Relaxed structures from a DFT study of interstitial Ta in SiC (P63mc)

They can include metastable forms and reference structures, such as a clean host or a free molecule. Learned potentials proposed many of the starting structures, and made any amorphous part.

A periodic cell (C92Si92Ta, atomic moments summing to 0.4 μB), relaxed in r2SCAN:
185
Lattice="1.5389 7.9964 10.0772 10.7724 7.9964 0 -9.2335 10.6619 0" pbc="T T T"
Si -3.084 5.331 0.004
Si -0.008 5.326 0.001
Si 3.075 5.328 -0.001
Si 6.156 5.333 -0.001
Si -4.622 7.996 0.003
Si -1.548 7.991 0.006
Si 1.53 7.984 0.014
Si 4.612 7.988 0.011
Si 7.688 7.996 0.002
Si -3.081 10.66 -0.001
Si -0.008 10.654 0.008
Si 3.069 10.651 0.01
Si 6.144 10.657 0.004
Si -1.543 13.327 0.007
Si 1.531 13.317 0.006
Si 4.617 13.319 0.006
Si -0.007 15.991 0.008
C 1.444 2.735 1.838
C -6.147 10.546 1.84
C 9.126 10.708 1.845
Si -6.043 12.505 1.841
C -4.492 13.4 1.825
C 3.064 15.873 1.849
C -0.019 5.345 1.891
C 3.076 5.328 1.894
C -4.619 7.98 1.892
C -1.553 7.996 1.893
C 1.53 7.988 1.899
C 4.613 7.991 1.896
C 7.692 7.996 1.892
C -0.011 10.648 1.894
C -3.086 10.661 1.894
C 3.062 10.65 1.895
C 6.128 10.653 1.89
C -1.529 13.322 1.893
C 1.528 13.298 1.893
C 4.614 13.303 1.891
C 7.678 13.329 1.891
C -3.072 16.003 1.889
C -0.003 15.988 1.896
C 1.535 18.654 1.891
Si 10.593 9.874 2.447
Si -1.563 4.472 2.523
Si 1.521 4.464 2.524
Si -3.087 7.103 2.522
Si -0.015 7.113 2.523
Si 3.073 7.105 2.525
Si 6.154 7.108 2.522
Si -4.612 9.75 2.527
Si -1.549 9.769 2.525
Si 1.527 9.764 2.525
Si 4.598 9.766 2.524
Si 7.647 9.768 2.524
Si -3.059 12.438 2.53
Si -0.006 12.421 2.524
Si 3.071 12.423 2.524
Si 6.147 12.426 2.522
Si -4.605 15.122 2.529
Si -1.544 15.099 2.522
Si 1.511 15.058 2.526
Si 4.631 15.065 2.523
Si 3.073 17.559 2.452
Si -0.006 17.764 2.532
Ta 3.255 19.647 3.406
C 1.529 4.476 4.416
C -0.015 7.111 4.417
C 3.072 7.109 4.417
C -4.596 9.748 4.419
C -1.545 9.77 4.418
C 1.53 9.767 4.417
C 4.606 9.769 4.415
C 7.679 9.774 4.414
C -3.079 12.439 4.421
C -0.005 12.427 4.418
C 3.072 12.43 4.415
C 6.15 12.432 4.414
C 9.219 12.443 4.416
C -4.613 15.104 4.42
C -1.544 15.095 4.415
C 1.533 15.084 4.419
C 4.614 15.087 4.415
C 7.687 15.099 4.415
C -0.032 17.747 4.418
C -3.087 17.768 4.415
C 3.039 17.695 4.476
C 1.459 20.437 4.471
C -6.107 12.465 4.709
Si -0.018 5.341 5.045
Si -1.551 7.996 5.042
Si 1.528 7.991 5.036
Si 4.609 7.994 5.037
Si -3.077 10.662 5.044
Si -0.008 10.653 5.039
Si 3.067 10.655 5.037
Si 6.142 10.658 5.037
Si -1.54 13.322 5.041
Si 1.532 13.312 5.042
Si 4.612 13.316 5.037
Si 7.682 13.329 5.039
Si -6.152 15.997 5.042
Si -3.077 15.991 5.04
Si -0.008 15.972 5.044
Si 6.152 15.975 5.047
Si -1.555 18.657 5.037
Si 9.208 10.673 5.057
Si -4.594 13.339 5.106
Si 3.075 15.959 5.064
Si 1.464 18.613 5.099
Si 4.714 18.631 5.138
Si 3.103 21.422 5.132
C 1.528 7.989 6.92
C -3.087 10.66 6.931
C -0.011 10.656 6.925
C 3.069 10.658 6.921
C 6.15 10.661 6.92
C -1.54 13.327 6.93
C 1.534 13.321 6.926
C 4.611 13.327 6.919
C 7.687 13.33 6.923
C 10.76 13.327 6.933
C -6.16 15.986 6.928
C -3.074 15.99 6.927
C -0.002 15.986 6.932
C 3.072 15.973 6.949
C 6.147 15.984 6.935
C 9.223 15.992 6.929
C -4.621 18.653 6.921
C -1.538 18.654 6.919
C -0.013 21.326 6.938
C -4.593 13.338 6.981
C 1.528 18.65 6.96
C 4.616 18.625 6.994
C 3.051 21.338 6.988
Si 3.067 8.877 7.543
Si 1.527 11.548 7.549
Si 4.61 11.553 7.54
Si 7.69 11.558 7.55
Si -3.075 19.542 7.54
Si -0.009 8.88 7.554
Si -1.55 11.551 7.553
Si -3.068 14.221 7.584
Si -0.002 14.209 7.562
Si 3.071 14.2 7.569
Si 6.149 14.209 7.561
Si 9.224 14.217 7.561
Si -7.702 16.877 7.556
Si -4.616 16.872 7.55
Si -1.541 16.88 7.56
Si 1.535 16.864 7.576
Si 4.609 16.854 7.592
Si 7.685 16.879 7.562
Si 3.071 19.541 7.576
Si 6.158 19.548 7.583
Si -0.014 19.55 7.572
Si 1.515 22.22 7.588
Si 4.622 22.208 7.573
C 3.059 8.874 9.425
C -1.561 11.555 9.442
C 1.525 11.553 9.433
C 4.619 11.569 9.419
C -4.62 16.869 9.434
C -3.059 19.54 9.419
C -1.519 22.228 9.425
C -3.076 14.217 9.47
C -0.006 14.213 9.456
C 3.071 14.207 9.462
C 6.153 14.213 9.456
C 9.232 14.219 9.456
C -1.543 16.879 9.456
C 1.532 16.872 9.466
C 4.609 16.864 9.478
C 7.686 16.878 9.457
C 10.764 16.881 9.451
C -0.004 19.546 9.463
C 3.07 19.536 9.465
C 6.148 19.539 9.469
C 1.532 22.212 9.473
C 4.613 22.192 9.456
C 3.073 24.87 9.454
Si -0.023 10.673 10.035
Si 3.083 10.657 10.037
Si -4.618 18.667 10.039
Si -3.057 21.336 10.008
Si 4.616 23.964 10.041
Si 1.537 7.995 10.064

A periodic cell (C48Si48Ta, charge +5), relaxed in HSE06:
97
Lattice="0 0 10.0772 9.2335 5.3309 0 0 10.6619 0" pbc="T T T"
C 4.733 2.732 1.83
C 1.537 7.86 1.831
C 7.575 8.063 1.831
C 0.02 0.011 1.898
C 1.537 2.638 1.896
C 3.084 5.307 1.887
C 6.172 5.347 1.886
C 4.591 8.001 1.886
C 9.225 10.637 1.886
C 3.053 10.674 1.896
C 6.139 10.679 1.886
C 7.716 13.333 1.886
Si 3.254 1.879 2.215
Si 9.05 7.208 2.227
Si 1.534 9.564 2.231
Si 7.668 4.427 2.529
Si 1.537 4.468 2.529
Si 4.637 4.48 2.519
Si 3.099 7.068 2.519
Si 6.106 7.106 2.52
Si 4.638 9.759 2.529
Si 7.67 9.812 2.52
Si 6.198 12.437 2.519
Si 9.208 12.397 2.52
Ta 1.542 0.891 3.587
C 3.104 1.793 4.446
C 4.607 4.442 4.405
C 7.65 4.416 4.414
C 1.538 4.492 4.415
C 3.083 7.115 4.406
C 6.156 7.099 4.407
C 9.205 7.124 4.435
C 1.538 9.74 4.434
C 4.659 9.747 4.415
C 7.702 9.775 4.407
C 6.15 12.43 4.404
C 9.226 12.443 4.407
Si 4.681 2.702 5.068
Si 6.128 5.336 5.054
Si 3.096 5.351 5.053
Si 1.538 7.92 5.066
Si 4.624 7.969 5.054
Si 7.628 8.033 5.066
Si 6.183 10.667 5.053
Si 9.214 10.681 5.054
Si 7.685 13.3 5.054
Si 1.539 2.859 5.191
Si 3.245 10.564 5.19
Si 9.065 15.894 5.188
C 4.619 2.666 6.934
C 3.083 5.33 6.926
C 6.152 5.334 6.927
C 1.538 7.994 6.933
C 4.614 7.991 6.927
C 7.693 7.996 6.933
C 6.158 10.666 6.926
C 9.228 10.661 6.927
C 7.697 13.322 6.926
C 1.538 2.677 6.987
C 9.222 5.324 6.985
C 3.088 10.654 6.986
Si 1.539 0.887 7.563
Si 3.104 3.575 7.578
Si 6.173 3.563 7.552
Si 1.539 6.199 7.552
Si 4.617 6.219 7.568
Si 7.663 6.23 7.578
Si 3.084 8.851 7.578
Si 6.139 8.894 7.552
Si 9.208 8.906 7.578
Si 7.695 11.549 7.568
Si 4.649 11.561 7.577
Si 9.227 14.182 7.578
C 1.539 0.888 9.442
C 6.185 3.57 9.434
C 1.54 6.187 9.434
C 6.128 8.901 9.434
C 3.089 3.553 9.463
C 4.617 6.219 9.458
C 7.69 6.229 9.463
C 0.007 8.875 9.463
C 3.072 8.875 9.463
C 9.223 8.884 9.463
C 4.622 11.56 9.463
C 7.695 11.55 9.458
Si 1.538 2.668 10.006
Si 4.662 2.691 10.004
Si 9.23 5.329 10.009
Si 1.539 7.944 10.007
Si 7.649 8.022 10.007
Si 3.079 10.659 10.007
Si 3.084 5.332 10.071
Si 6.151 5.335 10.071
Si 4.614 7.99 10.071
Si 6.159 10.666 10.071
Si 9.227 10.662 10.071
Si 7.696 13.321 10.071

A periodic cell (C48Si48Ta, charge +4, net moment 1 μB), relaxed in HSE06:
97
Lattice="0 0 10.0772 9.2335 5.3309 0 0 10.6619 0" pbc="T T T"
C 1.54 7.853 1.825
C 7.58 8.052 1.825
C 4.749 13.393 1.805
C 1.523 2.643 1.876
C 3.087 5.296 1.882
C 6.177 5.338 1.881
C 4.596 7.988 1.88
C 3.061 10.643 1.876
C 9.226 10.631 1.881
C 0.024 10.664 1.896
C 6.14 10.671 1.882
C 7.721 13.325 1.881
Si 3.253 12.529 2.059
Si 9.029 7.19 2.332
Si 1.518 9.539 2.332
Si 1.538 4.457 2.524
Si 4.642 4.469 2.514
Si 3.1 7.058 2.516
Si 6.11 7.098 2.514
Si 4.638 9.748 2.524
Si 7.671 9.801 2.516
Si 6.201 12.431 2.514
Si 9.212 12.388 2.514
Si 7.683 15.086 2.524
Ta 1.689 11.626 3.519
C 4.619 4.431 4.402
C 1.541 4.481 4.413
C 0.002 7.107 4.4
C 3.088 7.102 4.403
C 6.164 7.093 4.401
C 9.207 7.108 4.412
C 1.536 9.734 4.412
C 4.661 9.739 4.413
C 7.704 9.769 4.403
C 6.156 12.429 4.402
C 7.675 15.082 4.408
C 3.125 12.455 4.534
Si 3.101 5.339 5.044
Si 6.15 5.328 5.042
Si 1.545 7.938 5.047
Si 4.633 7.958 5.044
Si 7.656 8.014 5.047
Si 6.184 10.661 5.044
Si 9.219 10.678 5.045
Si 7.699 13.307 5.042
Si 4.69 13.358 5.088
Si 9.133 15.923 5.131
Si 1.502 2.836 5.186
Si 3.217 10.528 5.186
C 0.001 5.327 6.92
C 3.091 5.323 6.92
C 6.166 5.33 6.917
C 1.55 7.987 6.92
C 4.624 7.982 6.92
C 7.701 7.993 6.92
C 6.165 10.66 6.92
C 7.709 13.319 6.917
C 1.539 2.676 6.989
C 3.097 10.64 6.989
C 0.005 10.653 6.956
C 4.638 13.328 6.95
Si 1.548 6.197 7.544
Si 6.151 8.886 7.544
Si 6.191 14.224 7.548
Si 3.108 3.568 7.572
Si 4.629 6.21 7.558
Si 7.686 6.223 7.561
Si 3.093 8.839 7.574
Si 0.009 8.857 7.561
Si 9.211 8.903 7.574
Si 1.543 11.541 7.558
Si 7.702 11.548 7.558
Si 4.654 11.552 7.572
C 1.546 6.182 9.429
C 6.137 8.892 9.429
C 1.544 11.542 9.44
C 6.205 14.233 9.424
C 3.093 3.545 9.457
C 4.626 6.209 9.451
C 7.703 6.222 9.452
C 0.017 8.874 9.452
C 3.08 8.86 9.455
C 9.223 8.882 9.455
C 7.7 11.546 9.451
C 4.627 11.551 9.457
Si 1.531 2.662 10.005
Si 1.543 7.943 10.011
Si 7.66 8.009 10.011
Si 3.081 10.64 10.005
Si 0.005 10.653 10.032
Si 4.682 13.354 9.979
Si 3.089 5.324 10.066
Si 6.165 5.333 10.066
Si 4.622 7.98 10.066
Si 6.165 10.658 10.066
Si 9.232 10.657 10.066
Si 7.711 13.318 10.066

A periodic cell (C48Si48Ta, charge +3), relaxed in HSE06:
97
Lattice="0 0 10.0772 9.2335 5.3309 0 0 10.6619 0" pbc="T T T"
C 1.498 2.648 1.843
C 1.534 7.872 1.837
C 7.594 8.037 1.837
C 3.052 10.619 1.843
C 4.754 13.395 1.779
C 3.08 5.295 1.883
C 6.168 5.335 1.883
C 4.595 7.986 1.883
C 9.223 10.631 1.883
C 0.005 10.654 1.886
C 6.136 10.665 1.883
Si 3.233 12.518 1.909
C 7.714 13.319 1.883
Si 9.042 7.164 2.386
Si 1.501 9.563 2.386
Si 1.533 4.443 2.523
Si 4.633 4.455 2.512
Si 3.091 7.061 2.516
Si 6.112 7.096 2.515
Si 4.624 9.751 2.523
Si 7.67 9.792 2.516
Si 6.184 12.43 2.512
Si 9.211 12.39 2.515
Si 7.679 15.084 2.524
Ta 1.813 11.699 3.479
C 4.617 4.426 4.405
C 1.536 4.467 4.417
C 0.002 7.107 4.4
C 3.089 7.097 4.402
C 6.165 7.093 4.401
C 9.214 7.094 4.414
C 1.527 9.747 4.413
C 4.646 9.742 4.418
C 7.7 9.773 4.402
C 6.151 12.431 4.405
C 7.68 15.085 4.409
C 3.12 12.452 4.672
Si 3.096 5.332 5.041
Si 6.155 5.325 5.037
Si 1.548 7.952 5.038
Si 4.633 7.961 5.042
Si 7.67 8.009 5.038
Si 6.175 10.66 5.041
Si 9.221 10.676 5.042
Si 7.699 13.313 5.037
Si 4.688 13.357 5.112
Si 9.164 15.942 5.102
Si 1.491 2.81 5.198
Si 3.189 10.532 5.198
C 0 5.33 6.919
C 3.091 5.324 6.918
C 6.168 5.333 6.915
C 1.551 7.986 6.917
C 4.626 7.98 6.919
C 7.702 7.995 6.916
C 0.005 10.653 6.945
C 6.166 10.66 6.918
C 7.713 13.32 6.915
C 1.53 2.681 7.007
C 3.097 10.63 7.006
C 4.654 13.337 6.973
Si 1.547 6.2 7.543
Si 6.153 8.884 7.543
Si 6.202 14.231 7.55
Si 3.107 3.568 7.572
Si 4.631 6.209 7.556
Si 7.693 6.223 7.556
Si 3.094 8.834 7.577
Si 0.012 8.864 7.556
Si 9.207 8.906 7.577
Si 1.538 11.538 7.559
Si 4.654 11.551 7.572
Si 7.702 11.55 7.556
C 1.544 6.187 9.431
C 7.703 6.225 9.449
C 0.019 8.872 9.449
C 6.14 8.888 9.431
C 1.539 11.539 9.438
C 6.219 14.241 9.419
C 3.095 3.55 9.451
C 4.626 6.208 9.451
C 3.082 8.851 9.451
C 9.215 8.888 9.45
C 7.699 11.547 9.451
C 4.632 11.55 9.451
Si 1.524 2.665 9.999
Si 1.543 7.949 10.025
Si 7.666 8.007 10.026
Si 3.08 10.633 9.999
Si 0.001 10.651 10.04
Si 4.696 13.362 9.967
Si 3.087 5.323 10.067
Si 6.168 5.335 10.068
Si 4.621 7.979 10.068
Si 6.163 10.657 10.067
Si 9.231 10.657 10.068
Si 7.714 13.319 10.068

A periodic cell (C48Si48Ta, charge +2, net moment 1 μB), relaxed in HSE06:
97
Lattice="0 0 10.0772 9.2335 5.3309 0 0 10.6619 0" pbc="T T T"
C 1.515 2.675 1.825
C 1.542 7.873 1.837
C 7.598 8.044 1.837
C 3.083 10.62 1.827
C 4.753 13.395 1.793
C 3.092 5.304 1.881
C 6.176 5.338 1.883
C 4.603 7.988 1.882
C 9.228 10.637 1.883
C 0.014 10.659 1.891
C 6.149 10.671 1.881
C 7.72 13.324 1.883
Si 3.237 12.521 1.996
Si 9.047 7.186 2.406
Si 1.524 9.556 2.409
Si 1.543 4.446 2.515
Si 4.641 4.46 2.516
Si 3.098 7.064 2.518
Si 6.118 7.1 2.519
Si 4.631 9.759 2.516
Si 7.676 9.797 2.518
Si 6.193 12.435 2.516
Si 9.218 12.394 2.519
Si 7.692 15.092 2.527
Ta 1.715 11.643 3.426
C 4.62 4.427 4.405
C 1.538 4.458 4.408
C 0.002 7.098 4.405
C 3.086 7.093 4.405
C 6.157 7.097 4.405
C 4.64 9.748 4.408
C 7.695 9.772 4.405
C 6.154 12.433 4.405
C 7.674 15.081 4.411
C 9.18 7.098 4.452
C 1.514 9.716 4.451
C 3.113 12.446 4.662
Si 3.093 5.325 5.035
Si 6.152 5.326 5.036
Si 1.546 7.953 5.049
Si 4.624 7.971 5.037
Si 7.67 8.007 5.049
Si 6.168 10.662 5.035
Si 9.225 10.664 5.037
Si 7.698 13.309 5.036
Si 4.66 13.341 5.096
Si 9.157 15.938 5.106
Si 1.538 2.774 5.159
Si 3.181 10.59 5.159
C -0.001 5.325 6.917
C 3.09 5.321 6.915
C 6.167 5.332 6.917
C 1.547 7.976 6.928
C 4.622 7.981 6.917
C 7.69 7.996 6.927
C 6.163 10.66 6.915
C 7.711 13.319 6.917
C 1.528 2.679 6.99
C 3.094 10.627 6.991
C 0.002 10.651 6.953
C 4.65 13.335 6.964
Si 1.546 6.194 7.544
Si 6.148 8.886 7.544
Si 6.194 14.226 7.548
Si 3.102 3.562 7.562
Si 4.628 6.209 7.552
Si 7.692 6.223 7.559
Si 3.089 8.841 7.569
Si 0.012 8.863 7.559
Si 9.211 8.899 7.568
Si 1.542 11.54 7.555
Si 4.645 11.549 7.562
Si 7.702 11.547 7.552
C 3.096 3.552 9.443
C 1.546 6.186 9.434
C 4.628 6.21 9.448
C 3.083 8.853 9.445
C 6.14 8.89 9.434
C 9.218 8.888 9.444
C 1.544 11.541 9.437
C 7.702 11.548 9.448
C 4.634 11.55 9.444
C 6.212 14.237 9.423
C 7.705 6.224 9.453
C 0.019 8.874 9.453
Si 1.53 2.667 10.007
Si 1.547 7.952 10.026
Si 7.67 8.009 10.026
Si 3.084 10.637 10.007
Si 0.01 10.656 10.049
Si 4.684 13.355 9.977
Si -0.001 5.324 10.068
Si 3.09 5.321 10.066
Si 6.17 5.335 10.069
Si 4.62 7.982 10.068
Si 6.163 10.661 10.066
Si 7.715 13.32 10.069

A periodic cell (C48Si48Ta, charge +1), relaxed in HSE06:
97
Lattice="0 0 10.0772 9.2335 5.3309 0 0 10.6619 0" pbc="T T T"
Si 6.154 5.336 0.003
Si 4.603 7.985 0.002
Si 9.219 10.652 0.002
Si 7.699 13.321 0.003
C 1.524 2.691 1.831
C 1.533 7.88 1.849
C 7.593 8.047 1.85
C 3.094 10.633 1.832
C 4.743 13.399 1.812
C 3.083 5.312 1.89
C 6.161 5.342 1.894
C 4.593 7.99 1.892
C 9.219 10.641 1.893
C 6.144 10.673 1.889
C 7.708 13.324 1.894
C 9.218 15.982 1.896
Si 3.232 12.527 2.076
Si 9.03 7.179 2.45
Si 1.502 9.561 2.447
Si 1.536 4.444 2.519
Si 4.63 4.467 2.528
Si 3.086 7.069 2.53
Si 6.109 7.105 2.532
Si 4.619 9.768 2.52
Si 7.667 9.798 2.53
Si 6.185 12.436 2.528
Si 9.21 12.398 2.532
Si 7.679 15.094 2.538
Ta 1.643 0.948 3.405
C 4.607 4.432 4.414
C 1.522 4.453 4.41
C 3.066 7.091 4.418
C 6.133 7.101 4.418
C 4.619 9.751 4.41
C 7.675 9.77 4.417
C 6.143 12.434 4.414
C 9.218 12.421 4.418
C 7.649 15.077 4.422
C 9.133 7.094 4.491
C 1.477 9.693 4.489
C 3.109 1.794 4.663
Si 3.074 5.319 5.04
Si 6.132 5.329 5.043
Si 4.6 7.977 5.043
Si 6.145 10.662 5.04
Si 9.21 10.654 5.043
Si 7.682 13.306 5.043
Si 1.543 2.746 5.13
Si 9.135 5.273 5.116
Si 1.526 7.955 5.067
Si 7.653 8.003 5.067
Si 3.152 10.623 5.13
Si 4.634 13.335 5.098
C 3.072 5.319 6.923
C 6.148 5.331 6.927
C 1.528 7.968 6.947
C 4.602 7.983 6.926
C 7.665 7.998 6.947
C 6.145 10.66 6.923
C 9.216 10.652 6.926
C 7.693 13.318 6.927
C 1.51 2.676 6.983
C 3.075 10.629 6.982
C 4.634 13.335 6.97
C 9.214 15.98 6.967
Si 3.08 3.555 7.563
Si 1.529 6.191 7.557
Si 4.609 6.21 7.559
Si 7.674 6.223 7.571
Si 3.069 8.849 7.572
Si 6.127 8.887 7.557
Si 9.199 8.891 7.572
Si 1.527 11.541 7.559
Si 4.622 11.548 7.564
Si 7.685 11.544 7.559
Si 6.174 14.224 7.558
Si 9.229 14.193 7.571
C 3.08 3.552 9.447
C 1.531 6.187 9.447
C 6.125 8.891 9.447
C 1.528 11.542 9.445
C 4.618 11.55 9.447
C 6.192 14.235 9.436
C 4.612 6.212 9.456
C 7.687 6.224 9.463
C 0.002 8.873 9.463
C 3.068 8.857 9.452
C 9.206 8.887 9.452
C 7.688 11.547 9.456
Si 1.519 2.665 10.029
Si 1.534 7.957 10.04
Si 7.659 8.009 10.04
Si 3.069 10.642 10.029
Si 4.659 13.35 9.995
Si 3.076 5.32 10.076
Si 6.147 10.663 10.076
Si 9.229 15.988 10.066

A periodic cell (C48Si48Ta, net moment 1 μB), relaxed in HSE06:
97
Lattice="0 0 10.0772 9.2335 5.3309 0 0 10.6619 0" pbc="T T T"
Si 1.541 2.659 0.021
Si 3.084 5.322 0.012
Si 6.163 5.34 0.011
Si 4.607 7.996 0.012
Si 0.008 10.665 0.019
Si 3.075 10.665 0.021
Si 6.152 10.67 0.012
Si 9.23 10.652 0.012
Si 7.707 13.328 0.011
C 4.739 2.736 1.835
C 1.539 7.863 1.834
C 7.58 8.061 1.835
C 1.546 2.695 1.92
C 3.091 5.315 1.9
C 6.168 5.349 1.899
C 4.598 7.992 1.9
C 9.222 10.645 1.9
C 3.108 10.65 1.921
C 6.15 10.68 1.9
C 7.717 13.328 1.899
C 9.211 15.978 1.92
Si 7.687 4.438 2.547
Si 1.538 4.451 2.545
Si 4.644 4.477 2.538
Si 3.091 7.069 2.539
Si 6.113 7.114 2.538
Si 9.01 7.228 2.485
Si 1.531 9.519 2.482
Si 4.625 9.767 2.546
Si 7.668 9.803 2.539
Si 6.199 12.445 2.539
Si 9.218 12.398 2.538
Si 3.299 12.564 2.458
Ta 1.541 0.89 3.421
C 7.669 4.428 4.43
C 1.537 4.468 4.427
C 4.642 4.457 4.426
C 0 7.078 4.427
C 3.076 7.078 4.428
C 6.129 7.123 4.427
C 4.638 9.758 4.427
C 7.668 9.787 4.428
C 6.181 12.453 4.426
C 3.214 1.856 4.465
C 9.084 7.176 4.46
C 1.521 9.611 4.459
Si 1.546 2.728 5.077
Si 4.669 2.695 5.076
Si 3.095 5.316 5.05
Si 9.176 5.297 5.084
Si 6.158 5.352 5.05
Si 1.538 7.937 5.075
Si 4.596 7.987 5.05
Si 7.642 8.024 5.075
Si 3.136 10.636 5.076
Si 9.216 10.648 5.05
Si 6.153 10.684 5.05
Si 7.715 13.318 5.05
C 1.538 2.667 6.947
C 3.086 5.319 6.936
C 6.161 5.341 6.937
C 4.605 7.994 6.937
C 3.08 10.659 6.947
C 6.151 10.673 6.936
C 9.227 10.651 6.937
C 7.707 13.326 6.937
C 0 0 6.951
C 1.54 7.966 6.961
C 7.669 8.011 6.961
C 4.641 13.34 6.961
Si 3.089 3.552 7.569
Si 1.541 6.191 7.566
Si 4.618 6.219 7.568
Si 7.692 6.23 7.569
Si 0.009 8.876 7.569
Si 3.074 8.876 7.57
Si 6.132 8.899 7.566
Si 9.224 8.884 7.57
Si 7.696 11.55 7.568
Si 1.542 11.55 7.559
Si 4.622 11.559 7.569
Si 6.18 14.228 7.566
C 6.186 14.232 9.45
C 3.084 3.55 9.466
C 1.541 6.187 9.451
C 4.619 6.22 9.465
C 7.7 6.225 9.466
C 0.008 8.885 9.466
C 3.074 8.884 9.467
C 6.13 8.902 9.451
C 9.232 8.879 9.467
C 1.542 11.551 9.467
C 4.617 11.556 9.466
C 7.697 11.55 9.465
Si 4.649 2.683 10.036
Si 1.54 7.961 10.038
Si 7.665 8.014 10.039

A periodic cell (C48Si48Ta, charge -1), relaxed in HSE06:
97
Lattice="0 0 10.0772 9.2335 5.3309 0 0 10.6619 0" pbc="T T T"
Si 0.01 0.005 0.032
Si 1.54 2.655 0.035
Si 3.083 5.317 0.016
Si 6.166 5.341 0.015
Si 4.604 7.998 0.015
Si 9.23 10.648 0.016
Si 3.07 10.668 0.034
Si 6.148 10.672 0.016
Si 7.709 13.33 0.015
C 4.745 2.74 1.818
C 1.538 7.853 1.819
C 7.57 8.065 1.82
C 1.545 2.683 1.935
C 3.09 5.31 1.904
C 6.17 5.351 1.903
C 4.593 7.996 1.902
C 9.222 10.639 1.903
C 3.099 10.658 1.935
C 6.145 10.681 1.903
C 7.72 13.328 1.903
C 9.217 15.98 1.934
Si 4.647 4.473 2.54
Si 3.086 7.067 2.539
Si 6.111 7.12 2.539
Si 8.996 7.238 2.499
Si 1.519 9.5 2.501
Si 7.663 9.8 2.539
Si 6.197 12.449 2.54
Si 9.222 12.393 2.54
Si 3.321 12.572 2.503
Si 1.539 4.435 2.559
Si 7.696 4.443 2.559
Si 4.612 9.775 2.559
Ta 1.548 11.551 3.466
C 1.54 4.443 4.439
C 7.687 4.439 4.442
C 4.659 4.468 4.428
C 0.002 7.057 4.429
C 3.076 7.062 4.428
C 6.114 7.134 4.428
C 9.038 7.208 4.404
C 1.517 9.551 4.402
C 4.617 9.772 4.439
C 7.653 9.794 4.428
C 6.199 12.462 4.429
C 3.279 12.553 4.402
Si 3.097 5.301 5.048
Si 6.172 5.363 5.049
Si 4.581 7.997 5.047
Si 9.217 10.629 5.048
Si 6.14 10.692 5.047
Si 7.732 13.325 5.049
Si 1.548 2.665 5.07
Si 4.688 2.706 5.07
Si 1.538 7.921 5.066
Si 7.63 8.032 5.065
Si 3.082 10.671 5.069
Si 9.226 15.986 5.074
C 0 -0.001 6.948
C 1.541 2.665 6.945
C 3.088 5.316 6.937
C 6.163 5.345 6.939
C 4.601 7.995 6.936
C 9.225 10.647 6.937
C 3.079 10.662 6.945
C 6.149 10.677 6.936
C 7.712 13.326 6.939
C 1.54 7.962 6.961
C 7.665 8.014 6.96
C 4.647 13.344 6.965
Si 1.541 11.55 7.547
Si 3.088 3.549 7.567
Si 1.541 6.185 7.563
Si 4.618 6.22 7.566
Si 7.696 6.23 7.566
Si 0.011 8.879 7.567
Si 3.072 8.881 7.566
Si 6.128 8.902 7.563
Si 9.227 8.879 7.565
Si 7.696 11.549 7.566
Si 4.618 11.559 7.566
Si 6.185 14.232 7.565
C 6.192 3.574 9.447
C 1.541 6.18 9.447
C 6.124 8.905 9.447
C 1.54 0.888 9.469
C 3.083 3.546 9.467
C 4.619 6.219 9.467
C 7.701 6.226 9.466
C 0.009 8.886 9.466
C 3.071 8.886 9.467
C 9.232 8.877 9.466
C 4.615 11.557 9.467
C 7.697 11.551 9.467
Si 4.653 2.686 10.035
Si 1.54 7.956 10.035
Si 7.66 8.016 10.035

A periodic cell (C48Si48Ta, charge +3, net moment 2 μB), relaxed in HSE06:
97
Lattice="0 0 10.0772 9.2335 5.3309 0 0 10.6619 0" pbc="T T T"
C 4.747 2.74 1.82
C 1.538 7.859 1.831
C 7.574 8.064 1.831
C 0.01 0.005 1.893
C 1.533 2.669 1.872
C 3.087 5.308 1.887
C 6.173 5.348 1.887
C 4.592 7.997 1.886
C 9.222 10.64 1.886
C 3.079 10.654 1.872
C 6.141 10.681 1.886
C 7.718 13.333 1.887
Si 3.265 1.885 2.192
Si 9.022 7.212 2.357
Si 1.524 9.539 2.358
Si 7.681 4.435 2.531
Si 1.537 4.461 2.526
Si 4.641 4.481 2.524
Si 3.096 7.066 2.524
Si 6.106 7.109 2.524
Si 4.632 9.762 2.526
Si 7.667 9.81 2.524
Si 6.202 12.44 2.523
Si 9.21 12.396 2.524
Ta 1.597 0.923 3.442
C 4.614 4.439 4.409
C 7.662 4.423 4.416
C 1.533 4.474 4.413
C 3.076 7.104 4.411
C 6.15 7.105 4.41
C 4.641 9.753 4.413
C 7.69 9.775 4.411
C 6.152 12.438 4.409
C 9.229 12.436 4.41
C 3.114 1.798 4.526
C 9.177 7.119 4.459
C 1.52 9.72 4.458
Si 3.09 5.337 5.046
Si 6.139 5.336 5.046
Si 4.616 7.975 5.046
Si 6.168 10.669 5.045
Si 9.215 10.671 5.046
Si 7.691 13.31 5.046
Si 4.659 2.689 5.076
Si 9.121 5.266 5.139
Si 1.536 7.949 5.062
Si 7.652 8.017 5.062
Si 1.534 2.798 5.152
Si 3.191 10.591 5.152
C 4.628 2.671 6.946
C 3.082 5.327 6.924
C 6.155 5.336 6.924
C 1.538 7.984 6.936
C 4.612 7.991 6.924
C 7.683 8.001 6.936
C 6.155 10.667 6.924
C 9.227 10.66 6.924
C 7.699 13.324 6.924
C 1.532 2.678 6.979
C 9.226 5.326 6.969
C 3.086 10.649 6.979
Si 1.538 0.887 7.563
Si 3.096 3.567 7.57
Si 6.176 3.565 7.551
Si 1.539 6.199 7.552
Si 4.617 6.218 7.56
Si 7.676 6.229 7.569
Si 0 8.862 7.569
Si 3.08 8.855 7.572
Si 6.139 8.893 7.552
Si 9.21 8.9 7.572
Si 4.638 11.558 7.57
Si 7.694 11.551 7.56
C 1.539 0.888 9.448
C 6.191 3.574 9.433
C 1.54 6.188 9.437
C 6.129 8.9 9.437
C 3.087 3.553 9.457
C 4.618 6.218 9.454
C 7.694 6.228 9.458
C 0.008 8.88 9.459
C 3.074 8.872 9.457
C 9.22 8.887 9.456
C 4.621 11.558 9.457
C 7.695 11.552 9.454
Si 0 0 10.043
Si 1.531 2.669 10.026
Si 4.663 2.692 9.998
Si 1.538 7.953 10.017
Si 7.657 8.017 10.017
Si 3.077 10.653 10.026
Si 3.083 5.328 10.071
Si 6.157 5.339 10.072
Si 4.612 7.99 10.072
Si 6.157 10.668 10.071
Si 9.226 10.66 10.072
Si 7.703 13.324 10.072
